Relaxed structures: I4/mcm Pt3Ge(211) on Immm Na2PtO2(011)

1 cell of Pt3Ge(211) on 3 of Na2PtO2(011), with [1-1-1] along [11-1]; the film is strained by −1.6% and −3.6% in the plane and +5.6% along its normal. The learned potential PET-MAD placed the film on the substrate, for up to three pairs of terminations. DFT then relaxed up to 6 Å on each side of the interface, with the rest of the substrate held and the rest of the film rigid, and the same atoms of each slab alone.

The interface (10 Ge, 30 Na, 30 O and 45 Pt atoms), relaxed in r2SCAN+rVV10:
115
Lattice="1.568 5.1972 0 -7.8398 5.1972 0 0 0 46.08" pbc="T T F"
Na -6.272 5.211 7.138
Na -3.136 5.211 7.138
Na 0 5.211 7.138
O -0.002 1.511 7.759
O -4.705 6.708 7.759
O -1.57 6.708 7.759
Pt -1.571 2.682 8.363
Pt -6.275 7.879 8.363
Pt -3.139 7.879 8.363
O -3.14 3.868 8.949
O -0.004 3.868 8.949
O -4.708 9.065 8.949
Na -0.007 0.236 9.71
Na -4.711 5.433 9.71
Na -1.575 5.433 9.71
Na -3.138 3.204 11.135
Na -0.002 3.204 11.135
Na -4.705 8.401 11.135
O -4.704 4.754 11.877
O -1.568 4.754 11.877
O -6.272 9.951 11.877
Pt -6.272 5.946 12.456
Pt -3.136 5.946 12.456
Pt 0 5.946 12.456
O 0 1.94 13.034
O -4.704 7.137 13.034
O -1.568 7.137 13.034
Na -4.704 3.474 13.779
Na -1.568 3.474 13.779
Na -6.272 8.671 13.779
Na 0 1.238 15.216
Na -4.704 6.435 15.216
Na -1.568 6.436 15.216
O -1.568 2.772 15.961
O -6.272 7.969 15.961
O -3.136 7.969 15.961
Pt -3.136 3.964 16.539
Pt 0 3.964 16.539
Pt -4.704 9.161 16.539
O -4.704 5.155 17.117
O -1.568 5.155 17.117
O -6.272 10.353 17.117
Na -1.568 1.492 17.862
Na -6.272 6.689 17.862
Na -3.136 6.689 17.862
Na -4.704 4.453 19.299
Na -1.568 4.454 19.299
Na -6.272 9.651 19.299
O -6.272 5.987 20.044
O -3.136 5.987 20.044
O 0 5.987 20.044
Pt 0 1.982 20.622
Pt -4.704 7.179 20.622
Pt -1.568 7.179 20.622
O -4.704 3.176 21.176
O -1.565 3.155 21.218
O -6.271 8.358 21.212
Na -3.123 4.725 21.899
Na -6.267 4.717 21.951
Na 0.002 4.702 21.971
Na -3.126 7.695 23.32
Na -1.526 2.428 23.434
Na -6.213 7.627 23.408
O -3.075 4.066 24.02
O 0.073 3.994 24.179
O -4.691 9.203 24.151
Pt -4.649 5.211 24.654
Pt -1.538 5.19 24.708
Pt -7.777 5.163 24.787
O -3.092 6.41 25.144
O -6.194 6.34 25.403
O -1.535 1.095 25.556
Na -3.269 2.889 25.976
Na 0.173 2.806 26.103
Na -4.592 7.842 26.235
Pt -5.923 5.387 27.366
Ge -0.109 5.835 27.418
Pt -1.592 3.969 28.176
Ge -3.721 5.272 28.412
Pt -1.916 6.915 28.574
Pt 0.049 1.778 28.743
Pt 1.213 4.265 28.73
Pt -3.757 8.658 29.033
Ge -5.667 7.493 29.992
Pt -1.798 2.657 30.57
Pt -1.066 5.285 30.565
Pt -6.421 5.267 30.664
Pt -3.713 6.273 30.78
Pt 0.784 3.568 31.524
Pt -4.244 3.631 31.55
Ge -0.544 0.951 31.79
Ge -2.067 4.226 32.559
Pt -5.889 6.737 32.893
Pt -1.619 6.674 32.929
Pt -4.837 9.207 33.149
Pt -0.695 2.572 33.703
Pt 0.424 5.029 33.941
Pt -3.904 5.145 33.9
Ge -3.434 7.586 34.296
Ge -6.702 5.683 35.005
Pt -2.841 3.005 35.409
Pt -6.275 8.138 35.355
Pt -1.692 5.474 35.707
Pt -5.351 4.072 36.16
Pt -0.73 1.377 36.268
Pt -4.253 6.516 36.378
Ge -0.218 3.878 36.794
Ge -1.814 7.06 37.746
Pt -3.17 4.473 37.92
Pt -5.887 9.806 37.856
Pt -6.418 7.122 38.098
Pt -3.886 8.02 38.619
Pt -1.192 2.648 38.665
Pt -0.568 5.263 38.774
Ge -5.211 5.274 38.972

The strained slab of I4/mcm Pt3Ge(211) alone (10 Ge and 30 Pt atoms), relaxed in r2SCAN+rVV10:
40
Lattice="1.568 5.1972 0 -7.8398 5.1972 0 0 0 25.6" pbc="T T F"
Ge -1.814 1.282 7.259
Pt -5.837 3.934 7.52
Pt -4.9 6.525 7.496
Pt -1.524 3.701 7.605
Pt 0.998 4.658 8.116
Pt -2.289 7.325 8.283
Ge -3.61 4.702 8.449
Pt 0.462 1.974 8.499
Ge -5.146 7.928 9.488
Pt -1.186 5.29 9.788
Pt -6.218 5.169 9.963
Pt -1.688 2.541 10.111
Pt -3.708 6.27 10.524
Pt 0.818 3.665 10.845
Pt -4.156 3.554 10.856
Ge -0.288 0.902 11.176
Ge -1.962 4.236 11.959
Pt -5.87 6.748 12.243
Pt -1.508 6.646 12.333
Pt -4.755 9.196 12.528
Pt -0.613 2.562 13.082
Pt 0.506 5.019 13.32
Pt -3.823 5.135 13.279
Ge -3.352 7.575 13.675
Ge -6.62 5.672 14.384
Pt -6.193 8.128 14.734
Pt -2.759 2.994 14.788
Pt -1.611 5.463 15.086
Pt -5.269 4.061 15.539
Pt -0.649 1.367 15.647
Pt -4.171 6.505 15.757
Ge -0.137 3.867 16.173
Ge -1.732 7.05 17.125
Pt -5.805 9.795 17.235
Pt -3.088 4.462 17.299
Pt -6.336 7.111 17.477
Pt -1.11 2.637 18.044
Pt -3.804 8.009 17.998
Pt -0.486 5.253 18.153
Ge -5.129 5.263 18.351
